Relaxed structures from a DFT study of the Lomer edge dislocation in Si (Fd-3m)

They can include metastable forms and reference structures, such as a clean host or a free molecule. Learned potentials proposed many of the starting structures, and made any amorphous part.

A clean dipole's atoms and cell (Si280), relaxed in r2SCAN:
280
Lattice="19.6854 -19.3476 -1.9255 18.5415 19.3476 1.9233 0 0 7.6996" pbc="T T T"
Si 19.441 -18.669 0.01
Si 21.442 -17.284 0.009
Si 16.044 -13.223 0.01
Si 19.861 -13.162 0.01
Si 23.705 -13.131 0.011
Si 14.224 -11.798 0.01
Si 17.961 -11.817 0.01
Si 21.802 -11.745 0.011
Si 25.647 -11.703 0.023
Si 8.52 -7.76 0.011
Si 12.376 -7.808 0.01
Si 16.085 -7.756 0.01
Si 19.877 -7.637 0.009
Si 23.733 -7.456 0.007
Si 27.66 -7.505 0.013
Si 10.447 -6.554 0.01
Si 14.183 -6.406 0.01
Si 6.748 -6.27 0.011
Si 17.914 -6.326 0.01
Si 29.706 -6.237 0.028
Si 21.712 -6.146 0.006
Si 25.685 -6.039 0.007
Si 11.658 -2.617 0.011
Si 9.221 -2.443 0.011
Si 15.536 -2.434 0.009
Si 5.402 -2.073 0.011
Si 19.132 -2.1 0.008
Si 28.126 -2.08 -0.018
Si 35.828 -2.07 0.008
Si 31.93 -2.034 0.005
Si 22.991 -1.937 0
Si 13.525 -1.243 0.01
Si 7.509 -0.782 0.011
Si 3.51 -0.689 0.011
Si 17.082 -0.74 0.008
Si 33.946 -0.692 0.007
Si 20.886 -0.627 0.007
Si 30.042 -0.628 0.005
Si 11.198 0.806 1.116
Si 17.787 -15.943 1.935
Si 21.631 -15.913 1.935
Si 15.925 -14.58 1.935
Si 19.749 -14.539 1.935
Si 23.624 -14.53 1.935
Si 14.258 -10.481 1.935
Si 18.016 -10.45 1.934
Si 21.849 -10.345 1.933
Si 25.67 -10.282 1.934
Si 12.416 -9.085 1.934
Si 16.122 -9.092 1.934
Si 19.904 -9.02 1.932
Si 23.746 -8.873 1.934
Si 27.661 -8.945 1.934
Si 10.395 -5.306 1.936
Si 14.078 -5.113 1.94
Si 17.798 -4.995 1.946
Si 6.797 -4.949 1.935
Si 21.59 -4.75 1.935
Si 29.728 -4.798 1.934
Si 25.623 -4.586 1.935
Si 12.129 -3.86 1.937
Si 8.741 -3.714 1.932
Si 5.083 -3.42 1.935
Si 19.512 -3.448 1.936
Si 27.768 -3.38 1.934
Si 31.743 -3.419 1.934
Si 23.44 -3.274 1.936
Si 13.223 0.085 1.902
Si 7.542 0.62 1.932
Si 16.712 0.62 1.932
Si 3.639 0.685 1.934
Si 20.528 0.727 1.934
Si 34.078 0.678 1.933
Si 30.096 0.762 1.933
Si 24.217 1.15 1.934
Si 14.602 1.929 1.925
Si 5.655 2.027 1.932
Si 36.101 2.046 1.933
Si 9.459 2.073 1.908
Si 18.47 2.093 1.933
Si 32.19 2.066 1.933
Si 22.148 2.352 1.935
Si 28.401 2.432 1.933
Si 25.975 2.618 1.934
Si 11.897 6.033 1.932
Si 15.869 6.141 1.932
Si 19.654 6.338 1.934
Si 30.835 6.262 1.934
Si 23.396 6.409 1.934
Si 27.135 6.549 1.934
Si 9.923 7.498 1.939
Si 13.848 7.45 1.932
Si 17.695 7.642 1.935
Si 21.493 7.756 1.934
Si 25.207 7.806 1.934
Si 29.063 7.753 1.933
Si 11.936 11.696 1.948
Si 15.783 11.735 1.936
Si 19.623 11.808 1.935
Si 23.359 11.79 1.934
Si 13.879 13.123 1.936
Si 17.723 13.154 1.935
Si 21.539 13.215 1.934
Si 20.026 17.294 1.934
Si 18.144 18.662 1.934
Si 15.846 -3.676 1.958
Si 7.877 6.23 1.953
Si 25.647 -11.703 3.846
Si 29.707 -6.237 3.841
Si 21.737 3.669 3.836
Si 19.786 4.988 3.848
Si 19.44 -18.669 3.86
Si 21.441 -17.285 3.86
Si 16.045 -13.222 3.86
Si 19.86 -13.161 3.859
Si 23.704 -13.13 3.858
Si 14.224 -11.797 3.86
Si 17.96 -11.815 3.859
Si 21.8 -11.742 3.858
Si 8.521 -7.76 3.861
Si 12.377 -7.812 3.86
Si 16.091 -7.762 3.86
Si 19.888 -7.649 3.86
Si 23.735 -7.457 3.862
Si 27.661 -7.505 3.856
Si 10.449 -6.555 3.86
Si 14.188 -6.416 3.86
Si 6.749 -6.269 3.86
Si 17.929 -6.345 3.86
Si 21.715 -6.148 3.862
Si 25.686 -6.04 3.862
Si 11.608 -2.625 3.86
Si 9.183 -2.438 3.86
Si 15.436 -2.359 3.859
Si 5.393 -2.073 3.861
Si 19.114 -2.1 3.861
Si 28.125 -2.079 3.886
Si 35.827 -2.07 3.859
Si 31.928 -2.034 3.862
Si 22.982 -1.936 3.87
Si 13.367 -1.157 3.86
Si 7.488 -0.769 3.861
Si 3.506 -0.685 3.861
Si 17.056 -0.734 3.86
Si 33.945 -0.692 3.86
Si 20.872 -0.627 3.863
Si 30.041 -0.627 3.862
Si 24.361 -0.091 3.892
Si 14.144 3.268 3.859
Si 5.841 3.412 3.861
Si 9.816 3.373 3.86
Si 18.071 3.441 3.858
Si 32.5 3.413 3.859
Si 28.843 3.707 3.861
Si 25.454 3.854 3.857
Si 11.961 4.579 3.859
Si 15.994 4.743 3.859
Si 7.856 4.79 3.86
Si 30.786 4.942 3.859
Si 23.506 5.107 3.854
Si 27.189 5.3 3.858
Si 9.923 8.938 3.86
Si 13.837 8.866 3.86
Si 17.68 9.013 3.862
Si 29.031 9.029 3.858
Si 21.462 9.085 3.86
Si 25.168 9.078 3.86
Si 11.914 10.275 3.86
Si 15.735 10.338 3.861
Si 27.094 10.312 3.859
Si 19.568 10.443 3.86
Si 23.326 10.474 3.859
Si 13.96 14.523 3.859
Si 17.834 14.532 3.859
Si 21.659 14.573 3.859
Si 15.953 15.906 3.859
Si 19.797 15.936 3.859
Si 26.387 -0.81 4.678
Si 17.782 -15.943 5.785
Si 21.619 -15.911 5.784
Si 15.921 -14.58 5.784
Si 19.741 -14.537 5.784
Si 23.604 -14.526 5.784
Si 14.259 -10.481 5.786
Si 18.017 -10.451 5.786
Si 21.851 -10.348 5.786
Si 25.686 -10.303 5.784
Si 12.416 -9.085 5.786
Si 16.123 -9.092 5.786
Si 19.907 -9.021 5.787
Si 23.756 -8.886 5.785
Si 27.662 -8.943 5.784
Si 10.396 -5.306 5.785
Si 14.079 -5.112 5.78
Si 17.8 -4.994 5.773
Si 6.799 -4.949 5.786
Si 29.812 -4.889 5.784
Si 21.601 -4.745 5.783
Si 25.677 -4.588 5.784
Si 12.13 -3.86 5.783
Si 8.742 -3.714 5.788
Si 15.848 -3.675 5.761
Si 27.906 -3.494 5.784
Si 5.086 -3.42 5.787
Si 19.517 -3.448 5.782
Si 31.765 -3.436 5.784
Si 23.474 -3.291 5.784
Si 13.218 0.084 5.818
Si 7.541 0.621 5.789
Si 16.697 0.62 5.787
Si 3.638 0.685 5.787
Si 20.502 0.733 5.786
Si 34.074 0.682 5.783
Si 30.074 0.775 5.783
Si 24.058 1.237 5.784
Si 14.593 1.93 5.795
Si 5.654 2.026 5.789
Si 36.099 2.047 5.783
Si 9.458 2.073 5.813
Si 18.452 2.094 5.786
Si 32.182 2.066 5.783
Si 22.047 2.427 5.785
Si 28.362 2.436 5.783
Si 25.926 2.61 5.783
Si 11.899 6.033 5.787
Si 15.872 6.139 5.788
Si 7.877 6.23 5.767
Si 19.67 6.319 5.785
Si 30.836 6.263 5.783
Si 23.4 6.399 5.784
Si 27.137 6.547 5.784
Si 13.851 7.449 5.787
Si 9.924 7.498 5.781
Si 17.707 7.63 5.785
Si 21.499 7.749 5.784
Si 25.207 7.801 5.784
Si 29.064 7.753 5.783
Si 11.936 11.696 5.771
Si 15.782 11.738 5.783
Si 19.623 11.81 5.784
Si 23.36 11.791 5.784
Si 13.878 13.124 5.783
Si 17.723 13.155 5.784
Si 21.54 13.216 5.784
Si 20.024 17.294 5.784
Si 18.142 18.662 5.784
Si 11.189 0.794 6.604
Si 26.396 -0.801 6.89
Si 24.366 -0.091 7.675
Si 14.11 3.284 7.71
Si 5.818 3.428 7.71
Si 18.067 3.441 7.711
Si 32.498 3.413 7.707
Si 9.677 3.487 7.71
Si 21.736 3.669 7.732
Si 28.842 3.707 7.705
Si 25.453 3.853 7.71
Si 11.907 4.582 7.71
Si 15.983 4.739 7.71
Si 7.772 4.882 7.709
Si 30.785 4.942 7.708
Si 19.784 4.987 7.72
Si 23.505 5.106 7.714
Si 27.188 5.3 7.709
Si 9.922 8.936 7.71
Si 13.828 8.879 7.709
Si 17.677 9.014 7.707
Si 29.031 9.029 7.709
Si 21.461 9.086 7.707
Si 25.168 9.078 7.708
Si 11.898 10.296 7.709
Si 15.732 10.341 7.708
Si 27.094 10.312 7.708
Si 19.566 10.444 7.708
Si 23.325 10.474 7.708
Si 13.979 14.519 7.71
Si 17.843 14.53 7.709
Si 21.662 14.573 7.709
Si 15.965 15.904 7.709
Si 19.802 15.936 7.709
